Relaxed surfaces of La3Pd4Ga4 (Immm)

Miller indices refer to the conventional cell with roughly a = 4.1 Å, b = 4.4 Å, c = 26.5 Å. A slab's termination, or an adsorbate's site, needn't be the most stable one. Unless it was free, the lattice is the bulk crystal's, which may come from another functional.

A (114) slab with S added as an adsorbate (Ga16La12Pd16S), relaxed in r2SCAN with the first 22 atoms held:
45
Lattice="6.0475 0 0 2.5699 14.3166 0 0 0 25.4347" pbc="T T F"
Ga 5.029 5.361 6.576
Ga 3.163 9.363 6.912
La 1.971 6.447 7.251
Pd 3.631 3.555 7.443
Pd 6.583 3.591 7.397
La 6.258 10.528 7.42
Pd 7.652 13.562 7.461
Pd 4.946 7.671 7.552
La 2.123 0.492 7.722
Ga 3.24 11.705 7.848
Ga 5.139 1.668 8.093
Ga 2.079 3.945 9.305
Ga 6.501 8.076 9.561
Pd 4.876 12.204 9.816
La 5.103 5.149 9.864
Pd 0.681 2.026 10.076
Pd 3.705 2.13 10.124
La 3.478 9.236 10.1
La 7.9 13.323 10.336
Pd 2.079 6.269 10.384
Ga 6.501 10.397 10.639
Ga 2.306 0.211 10.895
Ga 5.355 2.719 12.032
Ga 3.804 6.782 12.304
La 2.345 3.868 12.598
Pd 2.089 10.886 12.562
Pd 3.947 0.793 12.77
Pd 0.901 0.884 12.849
La 6.794 7.982 12.821
La 5.111 12.048 13.101
Pd 5.354 4.945 13.308
Ga 3.789 9.12 13.379
Ga 8.131 13.23 13.569
Ga 2.53 1.253 14.805
Ga 1.054 5.529 15.075
La 5.559 2.44 15.224
Pd 5.405 9.638 15.3
Pd 2.685 3.668 15.457
Pd 3.663 13.641 15.471
Pd 6.677 13.752 15.463
La 4.008 6.692 15.656
La 2.313 10.719 15.808
Ga 6.972 7.818 16.131
Ga 5.292 11.946 16.319
S 2.723 8.439 17.413

A (114) slab with S added as an adsorbate (Ga16La12Pd16S), relaxed in r2SCAN with the first 22 atoms held:
45
Lattice="6.0475 0 0 2.5699 14.3166 0 0 0 25.4347" pbc="T T F"
Ga 5.029 5.361 6.576
Ga 3.163 9.363 6.912
La 1.971 6.447 7.251
Pd 3.631 3.555 7.443
Pd 6.583 3.591 7.397
La 6.258 10.528 7.42
Pd 7.652 13.562 7.461
Pd 4.946 7.671 7.552
La 2.123 0.492 7.722
Ga 3.24 11.705 7.848
Ga 5.139 1.668 8.093
Ga 2.079 3.945 9.305
Ga 6.501 8.076 9.561
Pd 4.876 12.204 9.816
La 5.103 5.149 9.864
Pd 0.681 2.026 10.076
Pd 3.705 2.13 10.124
La 3.478 9.236 10.1
La 7.9 13.323 10.336
Pd 2.079 6.269 10.384
Ga 6.501 10.397 10.639
Ga 2.306 0.211 10.895
Ga 5.371 2.683 12.073
La 2.372 3.737 12.553
Ga 3.446 6.713 12.567
La 6.485 7.946 12.685
Pd 1.953 10.835 12.69
Pd 3.956 0.772 12.784
Pd 0.913 0.85 12.861
Pd 5.344 5.021 13.142
La 5.088 11.942 13.092
Ga 8.13 13.207 13.556
Ga 3.439 9.022 13.749
Ga 1.285 5.657 14.731
Ga 2.608 1.404 14.797
Pd 5.469 9.72 15.241
La 5.733 2.653 15.432
Pd 3.765 13.727 15.371
Pd 6.717 13.847 15.436
Pd 2.608 3.744 15.64
Ga 7.469 8.102 15.607
La 4.281 6.637 15.767
La 2.355 11.012 15.929
Ga 5.347 12.036 16.314
S 4.443 4.302 17.158

A (107) slab with O added as an adsorbate (Ga32La24OPd32), relaxed in r2SCAN with the first 44 atoms held:
89
Lattice="8.8676 0 0 -2.2169 19.3854 0 0 0 25.1961" pbc="T T F"
Ga 0 1.841 6.872
Ga 4.434 1.841 6.872
Ga -0.001 15.552 6.925
Ga 4.433 15.552 6.925
Pd 0 4.326 6.956
Pd 4.434 4.326 6.956
Pd 2.216 10.03 6.958
Pd 6.65 10.03 6.958
La 0.002 7.688 7.342
La 4.436 7.688 7.342
La 2.217 13.268 7.275
La 6.651 13.268 7.275
La 0 18.842 7.371
La 4.433 18.842 7.371
Ga 2.217 5.246 7.481
Ga 6.651 5.246 7.481
Ga -0.001 10.881 7.61
Ga 4.433 10.881 7.61
Pd 2.216 16.576 7.671
Pd 6.65 16.576 7.671
Pd 2.217 2.699 7.837
Pd 6.651 2.699 7.837
Pd 0 1.333 9.325
Pd 4.434 1.333 9.325
Pd 2.217 6.975 9.439
Pd 6.651 6.975 9.439
Ga 0 12.608 9.543
Ga 4.434 12.608 9.543
Ga 2.217 18.244 9.651
Ga 6.651 18.244 9.651
La 0 4.621 9.899
La 4.434 4.621 9.899
La 2.217 10.224 9.971
La 6.651 10.224 9.971
La 0 15.827 10.042
La 4.434 15.827 10.042
Ga 2.217 2.204 10.29
Ga 6.651 2.204 10.29
Ga 0 7.84 10.398
Ga 4.434 7.84 10.398
Pd 2.217 13.473 10.503
Pd 6.651 13.473 10.503
Pd 0 19.115 10.617
Pd 4.434 19.115 10.617
Pd 2.216 17.699 12.097
Pd 6.65 17.662 12.106
Pd 2.198 3.809 12.306
Pd 6.678 3.822 12.3
Ga 0.011 9.474 12.291
La 0 1.5 12.446
Ga 2.222 15.193 12.421
Ga 6.642 15.168 12.405
Ga 4.421 9.276 12.478
La 4.436 1.578 12.614
La 2.143 6.921 12.576
La 6.726 6.934 12.6
La 0.008 12.721 12.769
La 4.419 12.675 12.78
Ga -0.009 18.595 13.066
Ga 4.441 18.593 13.068
Ga 4.44 4.698 13.214
Pd -0.008 16.105 13.323
Pd 4.438 16.107 13.332
Pd 6.65 10.278 13.422
Pd 2.21 10.203 13.498
Ga 0.001 4.454 13.573
Ga 4.43 6.807 14.75
Pd 6.643 14.746 14.833
Pd 2.217 0.989 14.933
Pd 6.662 0.989 14.933
Pd 2.216 14.722 14.86
Ga 2.203 12.149 15.214
Ga 6.649 12.202 15.188
Ga 0.016 6.435 15.254
La 2.213 17.897 15.265
La 6.649 18.135 15.341
La -0.052 9.689 15.394
Ga 0.003 2.17 15.482
Pd 2.189 7.569 15.452
La 4.458 9.804 15.543
Pd 6.67 7.461 15.57
La 2.489 4.201 15.712
La 6.387 4.21 15.732
Pd 0 13.127 15.674
Pd 4.42 13.129 15.677
Ga -0.034 15.62 15.778
Ga 4.461 15.627 15.788
Ga 4.442 1.662 15.921
O 4.434 3.479 16.639

A (114) slab with O added as an adsorbate (Ga16La12OPd16), relaxed in r2SCAN with the first 22 atoms held:
45
Lattice="6.0475 0 0 2.5699 14.3166 0 0 0 25.4347" pbc="T T F"
Ga 5.029 5.361 6.576
Ga 3.163 9.363 6.912
La 1.971 6.447 7.251
Pd 3.631 3.555 7.443
Pd 6.583 3.591 7.397
La 6.258 10.528 7.42
Pd 7.652 13.562 7.461
Pd 4.946 7.671 7.552
La 2.123 0.492 7.722
Ga 3.24 11.705 7.848
Ga 5.139 1.668 8.093
Ga 2.079 3.945 9.305
Ga 6.501 8.076 9.561
Pd 4.876 12.204 9.816
La 5.103 5.149 9.864
Pd 0.681 2.026 10.076
Pd 3.705 2.13 10.124
La 3.478 9.236 10.1
La 7.9 13.323 10.336
Pd 2.079 6.269 10.384
Ga 6.501 10.397 10.639
Ga 2.306 0.211 10.895
Ga 5.351 2.727 12.031
Ga 3.794 6.764 12.324
La 2.335 3.859 12.631
Pd 2.095 10.851 12.583
Pd 3.952 0.787 12.769
Pd 0.879 0.865 12.84
La 6.801 7.927 12.76
La 5.115 12.081 13.102
Pd 5.292 4.922 13.334
Ga 3.922 9.15 13.257
Ga 8.122 13.206 13.582
Ga 2.499 1.195 14.8
Ga 6.992 5.463 15.137
La 5.514 2.378 15.229
Pd 5.412 9.642 15.298
Pd 2.598 3.612 15.476
Pd 3.629 13.594 15.504
Pd 6.647 13.698 15.469
La 3.855 6.809 15.675
La 2.308 10.548 15.756
Ga 6.774 7.745 16.232
Ga 5.264 11.898 16.344
O 2.505 8.4 16.517

A (114) slab with O added as an adsorbate (Ga16La12OPd16), relaxed in r2SCAN with the first 22 atoms held:
45
Lattice="6.0475 0 0 2.5699 14.3166 0 0 0 25.4347" pbc="T T F"
Ga 5.029 5.361 6.576
Ga 3.163 9.363 6.912
La 1.971 6.447 7.251
Pd 3.631 3.555 7.443
Pd 6.583 3.591 7.397
La 6.258 10.528 7.42
Pd 7.652 13.562 7.461
Pd 4.946 7.671 7.552
La 2.123 0.492 7.722
Ga 3.24 11.705 7.848
Ga 5.139 1.668 8.093
Ga 2.079 3.945 9.305
Ga 6.501 8.076 9.561
Pd 4.876 12.204 9.816
La 5.103 5.149 9.864
Pd 0.681 2.026 10.076
Pd 3.705 2.13 10.124
La 3.478 9.236 10.1
La 7.9 13.323 10.336
Pd 2.079 6.269 10.384
Ga 6.501 10.397 10.639
Ga 2.306 0.211 10.895
Ga 5.371 2.669 12.071
La 2.369 3.71 12.535
Ga 3.444 6.7 12.575
La 6.477 7.994 12.688
Pd 1.979 10.827 12.685
Pd 3.952 0.764 12.797
Pd 0.906 0.837 12.87
Pd 5.398 5.035 13.064
La 5.083 11.948 13.099
Ga 8.12 13.202 13.563
Ga 3.453 8.998 13.783
Ga 1.359 5.729 14.64
Ga 2.58 1.358 14.812
Pd 5.466 9.721 15.275
La 5.68 2.82 15.449
Pd 3.723 13.714 15.403
Pd 2.594 3.74 15.513
Pd 6.715 13.83 15.452
Ga 7.473 8.093 15.629
La 4.347 6.476 15.774
La 2.335 11.003 15.921
Ga 5.324 12.043 16.338
O 4.644 4.434 16.45
